Relaxed crystal structures

InGe (Fm-3m), relaxed in r2SCAN:
{"group": "Fm-3m", "cell": {"a": 5.705}, "sites": [["In", "4a", 0, 0, 0], ["Ge", "4b", 0.5, 0.5, 0.5]]}

InGe (F-43m), relaxed in r2SCAN:
{"group": "F-43m", "cell": {"a": 6.15}, "sites": [["In", "4a", 0, 0, 0], ["Ge", "4c", 0.25, 0.25, 0.25]]}

InGe (P-3m1), relaxed in r2SCAN:
{"group": "P-3m1", "cell": {"a": 3.972, "c": 7.928}, "sites": [["Ge", "2d", "1/3", "2/3", 0.0539], ["In", "2d", "1/3", "2/3", 0.3863]]}

InGe (P-4m2), relaxed in r2SCAN:
{"group": "P-4m2", "cell": {"a": 4.012, "c": 120.186}, "sites": [["Ge", "1a", 0, 0, 0], ["Ge", "2g", 0, 0.5, 0.0118], ["Ge", "2f", 0.5, 0.5, 0.0236], ["Ge", "2g", 0.5, 0, 0.0354], ["Ge", "2e", 0, 0, 0.0472], ["Ge", "2g", 0, 0.5, 0.059], ["Ge", "2f", 0.5, 0.5, 0.0708], ["Ge", "2g", 0.5, 0, 0.0826], ["Ge", "2e", 0, 0, 0.0944], ["Ge", "2g", 0, 0.5, 0.1063], ["Ge", "2f", 0.5, 0.5, 0.1181], ["Ge", "2g", 0.5, 0, 0.1299], ["Ge", "2e", 0, 0, 0.1417], ["Ge", "2g", 0, 0.5, 0.1535], ["Ge", "2f", 0.5, 0.5, 0.1653], ["Ge", "2g", 0.5, 0, 0.1771], ["Ge", "2e", 0, 0, 0.1889], ["Ge", "2g", 0, 0.5, 0.2007], ["Ge", "2f", 0.5, 0.5, 0.2127], ["Ge", "2g", 0.5, 0, 0.2245], ["In", "2e", 0, 0, 0.2394], ["In", "2f", 0.5, 0.5, 0.2517], ["In", "2e", 0, 0, 0.2657], ["In", "2f", 0.5, 0.5, 0.2789], ["In", "2e", 0, 0, 0.2933], ["In", "2f", 0.5, 0.5, 0.3072], ["In", "2e", 0, 0, 0.3211], ["In", "2f", 0.5, 0.5, 0.3347], ["In", "2e", 0, 0, 0.3486], ["In", "2f", 0.5, 0.5, 0.3623], ["In", "2e", 0, 0, 0.376], ["In", "2f", 0.5, 0.5, 0.3897], ["In", "2e", 0, 0, 0.4035], ["In", "2f", 0.5, 0.5, 0.4173], ["In", "2e", 0, 0, 0.431], ["In", "2f", 0.5, 0.5, 0.4448], ["In", "2e", 0, 0, 0.4586], ["In", "2f", 0.5, 0.5, 0.4725], ["In", "2e", 0, 0, 0.4862], ["In", "1c", 0.5, 0.5, 0.5]]}

InGe (P21/m), relaxed in r2SCAN:
{"group": "P2_1/m", "cell": {"a": 6.971, "b": 4.017, "c": 71.989, "beta": 89.6}, "sites": [["Ge", "2e", 0.2487, 0.25, 0.0171], ["Ge", "2e", 0.7488, 0.75, 0.017], ["Ge", "2e", 0.5812, 0.25, 0.0284], ["Ge", "2e", 0.0808, 0.75, 0.0284], ["Ge", "2e", 0.5788, 0.25, 0.0626], ["Ge", "2e", 0.0783, 0.75, 0.0626], ["Ge", "2e", 0.9108, 0.25, 0.074], ["Ge", "2e", 0.4109, 0.75, 0.0739], ["Ge", "2e", 0.9084, 0.25, 0.1082], ["Ge", "2e", 0.4083, 0.75, 0.108], ["Ge", "2e", 0.2415, 0.25, 0.1194], ["Ge", "2e", 0.7398, 0.75, 0.1195], ["Ge", "2e", 0.2397, 0.25, 0.1536], ["Ge", "2e", 0.7372, 0.75, 0.1537], ["Ge", "2e", 0.5712, 0.25, 0.1653], ["Ge", "2e", 0.0702, 0.75, 0.1646], ["Ge", "2e", 0.5676, 0.25, 0.1998], ["Ge", "2e", 0.067, 0.75, 0.1986], ["Ge", "2e", 0.9015, 0.25, 0.2106], ["Ge", "2e", 0.3979, 0.75, 0.2106], ["In", "2e", 1.0004, 0.25, 0.2468], ["In", "2e", 0.3231, 0.75, 0.2471], ["In", "2e", 0.7024, 0.75, 0.2651], ["In", "2e", 0.2734, 0.75, 0.2889], ["In", "2e", 0.9448, 0.25, 0.2891], ["In", "2e", 0.5546, 0.25, 0.3061], ["In", "2e", 0.9113, 0.75, 0.3236], ["In", "2e", 0.3448, 0.75, 0.3337], ["In", "2e", 0.6709, 0.25, 0.3495], ["In", "2e", 0.1108, 0.25, 0.3587], ["In", "2e", 0.4646, 0.75, 0.3768], ["In", "2e", -0.0906, 0.75, 0.3857], ["In", "2e", 0.6774, 0.25, 0.4104], ["In", "2e", 0.2374, 0.25, 0.4029], ["In", "2e", 0.4593, 0.75, 0.4371], ["In", "2e", 0.0228, 0.75, 0.4299], ["In", "2e", 0.7787, 0.25, 0.4537], ["In", "2e", 0.2077, 0.25, 0.4654], ["In", "2e", 0.5408, 0.75, 0.4807], ["In", "2e", 0.1594, 0.75, 0.5029]]}

InGe (P-1), relaxed in r2SCAN:
{"group": "P-1", "cell": {"a": 6.991, "b": 6.996, "c": 42.266, "alpha": 88.25, "beta": 91.16, "gamma": 120.06}, "sites": [["Ge", "2i", 0.001, -0.0048, 0.0291], ["Ge", "2i", 0.3343, 0.6613, 0.0291], ["Ge", "2i", 0.6681, 0.3291, 0.0291], ["Ge", "2i", 0.3353, -0.0081, 0.0481], ["Ge", "2i", 0.0016, 0.3251, 0.0485], ["Ge", "2i", 0.6685, 0.6588, 0.0485], ["Ge", "2i", 0.3373, -0.0178, 0.1063], ["Ge", "2i", 0.0039, 0.3155, 0.1068], ["Ge", "2i", 0.6708, 0.649, 0.1068], ["Ge", "2i", 0.6701, -0.0209, 0.1258], ["Ge", "2i", 0.006, 0.6469, 0.1258], ["Ge", "2i", 0.3379, 0.3108, 0.1257], ["Ge", "2i", 0.6729, -0.0311, 0.1843], ["Ge", "2i", 0.0066, 0.6367, 0.1843], ["Ge", "2i", 0.3406, 0.3029, 0.1841], ["Ge", "2i", 0.0073, -0.0325, 0.2046], ["Ge", "2i", 0.3395, 0.6305, 0.2045], ["Ge", "2i", 0.6754, 0.3, 0.2045], ["In", "2i", 0.3433, -0.0406, 0.2591], ["In", "2i", 0.881, -0.0819, 0.2672], ["In", "2i", 0.3845, 0.5385, 0.2671], ["In", "2i", 0.7601, 0.4252, 0.2669], ["In", "2i", 0.0058, 0.2868, 0.3144], ["In", "2i", 0.4446, 0.2487, 0.3242], ["In", "2i", 0.0395, 0.7529, 0.325], ["In", "2i", 0.5409, 0.842, 0.325], ["In", "2i", 0.1127, 0.0881, 0.3813], ["In", "2i", 0.6948, 0.1597, 0.3833], ["In", "2i", 0.2055, 0.5843, 0.3832], ["In", "2i", 0.6751, 0.6023, 0.3767], ["In", "2i", 0.3606, 0.4067, 0.4423], ["In", "2i", 0.8804, 0.4791, 0.4417], ["In", "2i", 0.3319, 0.9443, 0.4367], ["In", "2i", 0.7837, 0.896, 0.4401], ["In", "2i", 0.0003, 0.2272, 0.4965], ["In", "2i", 0.5496, 0.2545, 0.501]]}

In2Ge3 (P-3), no spin, relaxed in r2SCAN:
{"group": "P-3", "cell": {"a": 6.918, "c": 23.846}, "sites": [["Ge", "2c", 0, 0, 0.0516], ["Ge", "2d", "1/3", "2/3", 0.0517], ["Ge", "2d", "2/3", "1/3", 0.0516], ["Ge", "6g", 0.333, 0.0001, 0.0863], ["Ge", "6g", 0.3323, -0.0005, 0.1898], ["Ge", "6g", 0.6651, 0.0006, 0.2273], ["In", "2c", 0, 0, 0.3119], ["In", "6g", 1.033, 0.5836, 0.3413], ["In", "2d", "1/3", "2/3", 0.4872], ["In", "6g", 0.2852, 0.0493, 0.4292]]}

InGe (P-1), relaxed in r2SCAN:
{"group": "P-1", "cell": {"a": 6.869, "b": 6.873, "c": 44.935, "alpha": 89.34, "beta": 88.05, "gamma": 120.09}, "sites": [["Ge", "2i", -0.0097, -0.0068, 0.0273], ["Ge", "2i", 0.3244, 0.6608, 0.0273], ["Ge", "2i", 0.6569, 0.3257, 0.0274], ["Ge", "2i", 0.3162, -0.0117, 0.0462], ["Ge", "2i", -0.015, 0.3226, 0.0461], ["Ge", "2i", 0.6505, 0.654, 0.046], ["Ge", "2i", 0.2966, -0.0252, 0.1008], ["Ge", "2i", -0.0332, 0.3098, 0.1008], ["Ge", "2i", 0.6316, 0.6398, 0.1008], ["Ge", "2i", 0.6255, -0.0297, 0.1184], ["Ge", "2i", -0.042, 0.6362, 0.12], ["Ge", "2i", 0.2917, 0.3032, 0.1201], ["Ge", "2i", 0.6067, -0.0428, 0.1726], ["Ge", "2i", -0.0616, 0.622, 0.1751], ["Ge", "2i", 0.2731, 0.2895, 0.1752], ["Ge", "2i", -0.0716, -0.0489, 0.193], ["Ge", "2i", 0.2702, 0.6225, 0.1931], ["Ge", "2i", 0.5995, 0.2802, 0.1935], ["In", "2i", 0.5806, 0.2054, 0.2525], ["In", "2i", 0.8387, -0.0615, 0.2514], ["In", "2i", 0.3109, 0.6766, 0.2516], ["In", "2i", 0.5605, 0.5284, 0.2935], ["In", "2i", -0.0213, 0.324, 0.2942], ["In", "2i", 0.1508, 0.9197, 0.2936], ["In", "2i", 0.2376, 0.2375, 0.3459], ["In", "2i", 0.5453, 0.9289, 0.3297], ["In", "2i", 0.8629, 0.5525, 0.3447], ["In", "2i", -0.1877, -0.1088, 0.3834], ["In", "2i", 0.5383, 0.1737, 0.392], ["In", "2i", 0.2457, 0.6085, 0.3845], ["In", "2i", 0.0869, 0.8299, 0.4317], ["In", "2i", 0.9509, 0.2467, 0.4323], ["In", "2i", 0.5181, 0.5258, 0.4331], ["In", "2i", 0.5018, 0.9098, 0.4674], ["In", "2i", 0.7975, 0.4595, 0.4818], ["In", "2i", 0.2206, 0.1708, 0.483]]}

InGe (P-1), relaxed in r2SCAN:
{"group": "P-1", "cell": {"a": 6.913, "b": 6.956, "c": 43.953, "alpha": 86.86, "beta": 89.36, "gamma": 120.09}, "sites": [["Ge", "2i", -0.0094, -0.0144, 0.028], ["Ge", "2i", 0.3244, 0.6532, 0.028], ["Ge", "2i", 0.6578, 0.3182, 0.028], ["Ge", "2i", 0.3176, -0.024, 0.047], ["Ge", "2i", -0.0139, 0.3095, 0.0469], ["Ge", "2i", 0.6511, 0.6408, 0.0468], ["Ge", "2i", 0.2991, -0.0523, 0.103], ["Ge", "2i", -0.0313, 0.2814, 0.103], ["Ge", "2i", 0.6326, 0.6112, 0.1028], ["Ge", "2i", 0.628, -0.0634, 0.1206], ["Ge", "2i", -0.0393, 0.6035, 0.1219], ["Ge", "2i", 0.294, 0.2696, 0.1228], ["Ge", "2i", 0.6101, -0.092, 0.1762], ["Ge", "2i", -0.0568, 0.5751, 0.1781], ["Ge", "2i", 0.2756, 0.2405, 0.1795], ["Ge", "2i", -0.0684, -0.1045, 0.1971], ["Ge", "2i", 0.2727, 0.5694, 0.197], ["Ge", "2i", 0.6066, 0.2281, 0.1965], ["In", "2i", 0.6167, 0.1331, 0.2561], ["In", "2i", 0.8342, -0.1623, 0.2572], ["In", "2i", 0.2998, 0.6217, 0.2569], ["In", "2i", 0.5355, 0.4191, 0.294], ["In", "2i", 0.0025, 0.2265, 0.2993], ["In", "2i", 0.3529, 0.398, 0.3574], ["In", "2i", 0.187, 0.8806, 0.2996], ["In", "2i", 0.5537, 0.896, 0.3402], ["In", "2i", -0.0098, -0.0802, 0.3652], ["In", "2i", 0.5295, 0.1385, 0.3952], ["In", "2i", 0.1716, 0.6257, 0.3983], ["In", "2i", 0.8608, 0.4559, 0.3441], ["In", "2i", 0.4496, 0.4637, 0.4328], ["In", "2i", 0.8446, 0.4066, 0.4531], ["In", "2i", 0.2063, 0.934, 0.4519], ["In", "2i", 0.8115, 0.9704, 0.4281], ["In", "2i", 0.1197, 0.2665, 0.4915], ["In", "2i", 0.5169, 0.2176, 0.5116]]}

InGe (P-1), relaxed in r2SCAN:
{"group": "P-1", "cell": {"a": 6.965, "b": 6.95, "c": 29.276, "alpha": 92.94, "beta": 92.65, "gamma": 120.11}, "sites": [["In", "2i", 0.0193, 0.4571, 0.2264], ["In", "2i", 0.064, 0.7979, 0.1662], ["In", "2i", 0.0864, 0.459, 0.0841], ["In", "2i", 0.1266, 1.0062, 0.0793], ["In", "2i", 0.1844, 0.0623, 0.7725], ["In", "2i", 0.2511, 0.308, 0.9972], ["In", "2i", 0.2755, 0.7785, 0.0065], ["In", "2i", 0.3227, 0.2537, 0.227], ["In", "2i", 0.3335, 0.0287, 0.9178], ["In", "2i", 0.3801, 0.5587, 0.9073], ["In", "2i", 0.4083, 0.8593, 0.8289], ["In", "2i", 0.4238, 0.6226, 0.1653], ["Ge", "2i", 0.0924, 0.5895, 0.3163], ["Ge", "2i", 0.1048, 0.9354, 0.3452], ["Ge", "2i", 0.1392, 0.9695, 0.4296], ["Ge", "2i", 0.149, 0.315, 0.4574], ["Ge", "2i", 0.1837, 0.3512, 0.542], ["Ge", "2i", 0.1964, 0.6969, 0.5705], ["Ge", "2i", 0.2288, 0.7312, 0.655], ["Ge", "2i", 0.2398, 0.0775, 0.683], ["Ge", "2i", 0.4267, 0.2581, 0.3165], ["Ge", "2i", 0.4367, 0.6014, 0.3453], ["Ge", "2i", 0.4725, 0.6382, 0.4297], ["Ge", "2i", 0.4828, 0.9821, 0.458]]}
